Relaxed crystal structures

RbVN2 (I-42d), relaxed in r2SCAN:
{"group": "I-42d", "cell": {"a": 5.77, "c": 8.195}, "sites": [["Rb", "4a", 0, 0, 0], ["V", "4b", 0, 0, 0.5], ["N", "8d", 0.4523, 0.25, 0.125]]}

KVN2 (I-42d), relaxed in r2SCAN:
{"group": "I-42d", "cell": {"a": 5.608, "c": 8.084}, "sites": [["K", "4a", 0, 0, 0], ["V", "4b", 0, 0, 0.5], ["N", "8d", 0.4154, 0.25, 0.125]]}

CaSnN2 (I41/amd), no spin, relaxed in r2SCAN:
{"group": "I4_1/amd", "origin": 1, "cell": {"a": 4.824, "c": 9.173}, "sites": [["Sn", "4a", 0, 0, 0], ["Ca", "4b", 0, 0, 0.5], ["N", "8e", 0, 0, 0.2284]]}

CaSnN2 (I-42d), no spin, relaxed in r2SCAN:
{"group": "I-42d", "cell": {"a": 5.647, "c": 7.918}, "sites": [["Ca", "4a", 0, 0, 0], ["Sn", "4b", 0, 0, 0.5], ["N", "8d", 0.2964, 0.25, 0.125]]}
